Relaxed surfaces of Nb5Si3 (I4/mcm)

Miller indices refer to the conventional cell with roughly a = 6.6 Å, c = 11.9 Å. A slab's termination, or an adsorbate's site, needn't be the most stable one. Unless it was free, the lattice is the bulk crystal's, which may come from another functional.

A (213) slab (80 Nb and 48 Si atoms), relaxed in RPBE:
128
Lattice="14.8293 0 0 -2.9659 14.9258 0 0 0 24.3051" pbc="T T F"
Nb 11.855 14.613 7.582
Si 7.05 0.688 8.096
Si 10.674 0.672 8.128
Si 9.23 8.127 8.144
Si 5.557 8.15 8.111
Si 8.89 4.187 8.172
Si 7.424 11.659 8.167
Nb 4.563 5.766 8.39
Nb 3.089 13.223 8.373
Si 1.894 1.166 8.483
Nb -0.034 3.004 8.484
Nb -1.498 10.567 8.481
Nb 4.491 0.743 8.614
Si 12.987 1.162 8.567
Nb 2.985 8.219 8.603
Si 0.375 8.571 8.602
Si 11.547 8.613 8.608
Nb 1.062 5.976 8.658
Nb -0.516 13.46 8.657
Nb 9.3 13.527 8.735
Nb 11.324 3.218 8.842
Nb 6.453 3.307 8.762
Nb 10.736 6.043 8.783
Nb 9.859 10.67 8.841
Nb 4.978 10.765 8.762
Nb 7.421 6.374 8.92
Nb 5.934 13.83 8.904
Nb 2.927 3.597 9.234
Si 13.293 5.062 9.164
Nb 1.456 11.028 9.231
Si 11.784 12.541 9.211
Nb 8.88 1.833 9.639
Nb 7.405 9.304 9.622
Nb 14.809 0.052 10.341
Nb 13.302 7.52 10.254
Si 2.98 5.966 10.489
Si 1.494 13.424 10.457
Si 4.786 2.408 10.576
Si 3.314 9.875 10.587
Si 1.119 2.423 10.67
Si -0.369 9.89 10.659
Nb 6.444 0.344 10.777
Nb 11.388 0.352 10.794
Nb 8.887 4.741 10.789
Nb 4.964 7.809 10.797
Nb 9.892 7.813 10.793
Nb 7.412 12.208 10.784
Nb 13.338 2.658 10.898
Nb 11.855 10.118 10.908
Nb 0.494 5.009 11.126
Nb 5.435 4.977 11.115
Nb 3.965 12.446 11.104
Nb -0.995 12.475 11.149
Nb 2.948 0.61 11.18
Si 10.729 2.843 11.232
Nb 1.474 8.082 11.172
Si 9.238 10.305 11.234
Si 7.087 2.893 11.255
Si 5.616 10.352 11.263
Nb 11.864 5.269 11.512
Nb 10.381 12.722 11.538
Si 7.398 6.844 11.617
Si 5.93 14.322 11.579
Nb 1.483 11.008 12.146
Nb 2.966 3.527 12.159
Si 13.349 0.213 12.726
Si 11.88 7.691 12.688
Nb 8.897 1.813 12.767
Nb 7.414 9.266 12.793
Si 13.662 4.182 13.042
Si 12.191 11.642 13.05
Si 10.04 4.23 13.071
Nb 2.975 6.452 13.133
Si 8.549 11.692 13.073
Nb 1.501 13.925 13.125
Nb 0.483 2.089 13.201
Nb 5.444 2.06 13.156
Nb 3.955 9.526 13.179
Nb -0.987 9.558 13.191
Nb 7.423 4.417 13.397
Nb 5.94 11.877 13.407
Nb 11.866 2.327 13.521
Nb -0.515 6.726 13.508
Nb 9.386 6.722 13.512
Nb 10.391 9.794 13.516
Nb -1.995 14.191 13.528
Nb 7.89 14.183 13.511
Si 4.818 4.645 13.646
Si 3.329 12.112 13.635
Si 1.134 4.66 13.718
Si -0.338 12.127 13.729
Si 2.954 1.111 13.849
Si 1.469 8.568 13.816
Nb 4.469 14.483 13.964
Nb 5.976 7.015 14.051
Nb 11.873 5.231 14.683
Nb 10.398 12.702 14.666
Si 7.494 1.994 15.094
Nb 2.993 3.507 15.074
Si 5.985 9.473 15.142
Nb 1.522 10.938 15.071
Nb 13.344 0.705 15.401
Nb 11.857 8.161 15.385
Nb -0.53 3.77 15.543
Nb 9.42 3.865 15.464
Nb 8.542 8.492 15.522
Nb -2.004 11.228 15.543
Nb 7.954 11.317 15.463
Nb 9.978 1.008 15.57
Nb 4.965 1.075 15.648
Nb 3.387 8.559 15.647
Si 7.731 5.922 15.697
Si 4.074 5.964 15.703
Nb 1.464 6.316 15.702
Si 6.292 13.373 15.738
Nb -0.043 13.792 15.691
Nb 5.947 3.968 15.824
Nb 4.483 11.531 15.821
Si 2.555 13.369 15.822
Nb 1.36 1.311 15.932
Nb -0.114 8.769 15.915
Si 11.855 2.876 16.138
Si 10.388 10.348 16.133
Si -1.108 6.385 16.194
Si 10.048 6.407 16.161
Si -2.602 13.847 16.209
Si 8.604 13.863 16.177
Nb 4.457 14.848 16.724

A (213) slab with O added as an adsorbate (80 Nb, 1 O and 48 Si atoms), relaxed in RPBE with the first 65 atoms held:
129
Lattice="14.8293 0 0 -2.9659 14.9258 0 0 0 24.3051" pbc="T T F"
Nb 11.855 14.613 6.332
Si 7.05 0.688 6.846
Si 10.674 0.672 6.878
Si 8.89 4.187 6.922
Si 9.23 8.127 6.894
Si 5.557 8.15 6.861
Si 7.424 11.659 6.917
Nb 4.563 5.766 7.14
Nb 3.089 13.223 7.123
Si 1.894 1.166 7.233
Nb -0.034 3.004 7.234
Nb -1.498 10.567 7.231
Si 12.987 1.162 7.317
Nb 4.491 0.743 7.364
Nb 1.062 5.976 7.408
Nb 2.985 8.219 7.353
Si 0.375 8.571 7.352
Si 11.547 8.613 7.358
Nb -0.516 13.46 7.407
Nb 6.453 3.307 7.512
Nb 10.736 6.043 7.533
Nb 4.978 10.765 7.512
Nb 9.3 13.527 7.485
Nb 11.324 3.218 7.592
Nb 9.859 10.67 7.591
Nb 7.421 6.374 7.67
Nb 5.934 13.83 7.654
Si 13.293 5.062 7.914
Nb 2.927 3.597 7.984
Nb 1.456 11.028 7.981
Si 11.784 12.541 7.961
Nb 8.88 1.833 8.389
Nb 7.405 9.304 8.372
Nb 13.302 7.52 9.004
Nb 14.809 0.052 9.091
Si 2.98 5.966 9.239
Si 1.494 13.424 9.207
Si 4.786 2.408 9.326
Si 3.314 9.875 9.337
Si 1.119 2.423 9.42
Si -0.369 9.89 9.409
Nb 6.444 0.344 9.527
Nb 11.388 0.352 9.544
Nb 8.887 4.741 9.539
Nb 4.964 7.809 9.547
Nb 9.892 7.813 9.543
Nb 7.412 12.208 9.534
Nb 13.338 2.658 9.648
Nb 11.855 10.118 9.658
Nb 2.948 0.61 9.93
Nb 0.494 5.009 9.876
Nb 5.435 4.977 9.865
Nb 1.474 8.082 9.922
Nb 3.965 12.446 9.854
Nb -0.995 12.475 9.899
Si 10.729 2.843 9.982
Si 7.087 2.893 10.005
Si 9.238 10.305 9.984
Si 5.616 10.352 10.013
Nb 11.864 5.269 10.262
Nb 10.381 12.722 10.288
Si 5.93 14.322 10.329
Si 7.398 6.844 10.367
Nb 2.966 3.527 10.909
Nb 1.483 11.008 10.896
Si 11.882 7.695 11.434
Si 13.35 0.213 11.475
Nb 8.897 1.811 11.518
Nb 7.415 9.267 11.539
Si 10.04 4.229 11.821
Si 13.661 4.181 11.791
Si 12.188 11.641 11.799
Si 8.556 11.692 11.821
Nb 5.441 2.068 11.906
Nb 2.977 6.451 11.885
Nb 3.959 9.541 11.923
Nb -0.977 9.565 11.941
Nb 1.501 13.916 11.877
Nb 0.483 2.09 11.951
Nb 7.422 4.415 12.146
Nb 5.951 11.879 12.143
Nb 11.865 2.322 12.268
Nb -0.513 6.726 12.26
Nb 9.384 6.721 12.263
Nb 10.391 9.794 12.264
Nb -1.999 14.189 12.275
Nb 7.896 14.181 12.258
Si 4.818 4.645 12.395
Si 3.33 12.113 12.393
Si 1.133 4.661 12.468
Si -0.347 12.131 12.464
Si 2.952 1.106 12.596
Si 1.477 8.567 12.589
Nb 4.471 14.475 12.715
Nb 5.982 7.006 12.792
Nb 11.875 5.225 13.434
Nb 10.398 12.699 13.421
Si 7.496 1.987 13.848
Nb 2.992 3.502 13.821
Si 5.995 9.473 13.866
Nb 1.534 10.955 13.893
Nb 13.344 0.7 14.149
Nb 11.854 8.146 14.136
Nb 9.416 3.858 14.214
Nb 7.951 11.312 14.205
Nb 9.983 1.006 14.317
Nb -0.536 3.752 14.288
Nb 8.547 8.492 14.27
Nb -1.995 11.222 14.29
Nb 4.944 1.129 14.409
Si 7.73 5.919 14.447
Nb 1.463 6.314 14.446
Nb 3.401 8.544 14.432
Nb -0.044 13.793 14.425
Si 4.073 5.949 14.452
Si 6.295 13.372 14.472
Si 2.545 13.461 14.512
Nb 5.951 3.963 14.573
Nb 4.434 11.509 14.601
Nb 1.361 1.318 14.686
Nb -0.196 8.772 14.651
Si 11.852 2.868 14.887
Si -1.109 6.36 14.948
Si 10.045 6.396 14.914
Si 10.392 10.344 14.881
Si 8.601 13.856 14.93
Si -2.593 13.847 14.96
O 2.933 10.292 15.369
Nb 4.46 14.835 15.474
